Relaxed structures: Pm-3m ZrIr3(110) on Fm-3m CoSi2(110)

1 cell of ZrIr3(110) on 1 of CoSi2(110), with [001] along [1-10]; the film is strained by −4.8% and −4.8% in the plane and +3.6% along its normal. The learned potential PET-MAD placed the film on the substrate, for up to three pairs of terminations. DFT then relaxed up to 6 Å on each side of the interface, with the rest of the substrate held and the rest of the film rigid, and the same atoms of each slab alone.

The interface (7 Co, 15 Ir, 14 Si and 5 Zr atoms), relaxed in r2SCAN+rVV10:
41
Lattice="3.7533 0 0 0 5.3079 0 0 0 40.32" pbc="T T F"
Co 3.749 0.003 7.138
Si 1.874 1.279 7.207
Si 1.873 4.032 7.202
Si 0 1.322 8.981
Co 1.876 2.656 9.007
Si 0 3.993 8.981
Co 3.751 0.001 10.848
Si 1.876 1.327 10.881
Si 1.876 3.986 10.883
Si 0 1.327 12.732
Co 1.877 2.654 12.732
Si 0 3.981 12.732
Si 1.877 1.309 14.58
Si 1.877 3.986 14.597
Co 0.001 5.306 14.623
Si 0.001 1.275 16.505
Co 1.878 2.637 16.451
Si 0.001 3.986 16.482
Si 1.878 1.338 18.254
Si 1.878 3.911 18.292
Co 0.002 5.248 18.429
Ir 1.879 0.01 20.254
Ir 1.879 2.633 20.269
Ir 0.002 1.328 21.654
Zr 0.002 3.977 21.739
Ir 1.879 0.005 23.13
Ir 1.879 2.652 23.184
Zr 0.002 1.32 24.588
Ir 0.002 3.979 24.588
Ir 1.879 0 26.041
Ir 1.879 2.655 26.032
Ir 0.002 1.327 27.48
Zr 0.003 3.979 27.481
Ir 1.879 2.661 28.912
Ir 1.879 5.3 28.907
Zr 0.004 1.327 30.341
Ir 0.003 3.981 30.413
Ir 1.879 2.655 31.835
Ir 1.88 5.304 31.839
Ir 0.003 1.325 33.14
Zr 0.004 3.981 33.235

The strained slab of Pm-3m ZrIr3(110) alone (15 Ir and 5 Zr atoms), relaxed in r2SCAN+rVV10:
20
Lattice="3.7533 0 0 0 5.3079 0 0 0 25.92" pbc="T T F"
Ir 1.879 2.632 6.506
Ir 1.879 5.303 6.506
Zr 0.002 3.967 7.839
Ir 0.002 1.313 7.888
Ir 1.879 2.641 9.294
Ir 1.879 5.294 9.293
Ir 0.002 3.967 10.732
Zr 0.002 1.312 10.757
Ir 1.879 2.64 12.171
Ir 1.879 5.293 12.18
Ir 0.002 1.313 13.619
Zr 0.003 3.965 13.62
Ir 1.879 5.286 15.046
Ir 1.879 2.647 15.051
Zr 0.004 1.312 16.481
Ir 0.003 3.966 16.552
Ir 1.879 2.641 17.975
Ir 1.88 5.29 17.978
Ir 0.003 1.311 19.279
Zr 0.004 3.967 19.374

The interface (7 Co, 15 Ir, 14 Si and 5 Zr atoms), relaxed in r2SCAN+rVV10:
41
Lattice="3.7533 0 0 0 5.3079 0 0 0 40.32" pbc="T T F"
Co 3.749 0.003 7.038
Si 1.874 1.279 7.107
Si 1.873 4.032 7.102
Si 0 1.322 8.882
Co 1.876 2.656 8.908
Si 0 3.993 8.882
Co 3.751 0.001 10.749
Si 1.876 1.327 10.782
Si 1.876 3.986 10.784
Si 0 1.327 12.633
Co 1.877 2.654 12.633
Si 0 3.981 12.633
Co 0 0.014 14.496
Si 1.877 1.348 14.535
Si 1.877 3.961 14.514
Si 0 3.882 16.195
Si 0 1.213 16.434
Co 1.877 2.664 16.555
Si 1.877 0.952 18.131
Co 0.001 4.914 18.133
Si 1.877 3.318 18.983
Ir 0 3.736 20.396
Zr 0.001 1.101 20.491
Ir 1.877 5.082 21.939
Ir 1.877 2.459 21.966
Ir 0.001 1.118 23.353
Zr 0.001 3.775 23.414
Ir 1.877 2.438 24.836
Ir 1.877 5.098 24.846
Zr 0.001 1.118 26.278
Ir 0 3.774 26.277
Ir 1.877 2.447 27.718
Ir 1.877 5.1 27.727
Ir 0.002 1.121 29.143
Zr 0.001 3.774 29.145
Ir 1.878 2.447 30.587
Ir 1.877 5.101 30.585
Zr 0.002 1.121 32.017
Ir 0.002 3.776 32.04
Ir 1.877 2.462 33.347
Ir 1.88 5.087 33.351

The strained slab of Pm-3m ZrIr3(110) alone (15 Ir and 5 Zr atoms), relaxed in r2SCAN+rVV10:
20
Lattice="3.7533 0 0 0 5.3079 0 0 0 25.92" pbc="T T F"
Zr 0 1.166 6.54
Ir 0 3.82 6.624
Ir 1.876 2.502 7.898
Ir 1.876 5.137 7.898
Ir 3.753 1.166 9.325
Zr 0 3.819 9.472
Ir 1.876 2.484 10.872
Ir 1.876 5.155 10.87
Zr 0 1.164 12.303
Ir 3.752 3.82 12.302
Ir 1.876 2.493 13.743
Ir 1.876 5.146 13.752
Ir 0.001 1.167 15.168
Zr 0 3.82 15.169
Ir 1.877 2.493 16.612
Ir 1.876 5.147 16.61
Zr 0.001 1.168 18.042
Ir 0.001 3.822 18.064
Ir 1.876 2.508 19.372
Ir 1.879 5.133 19.375
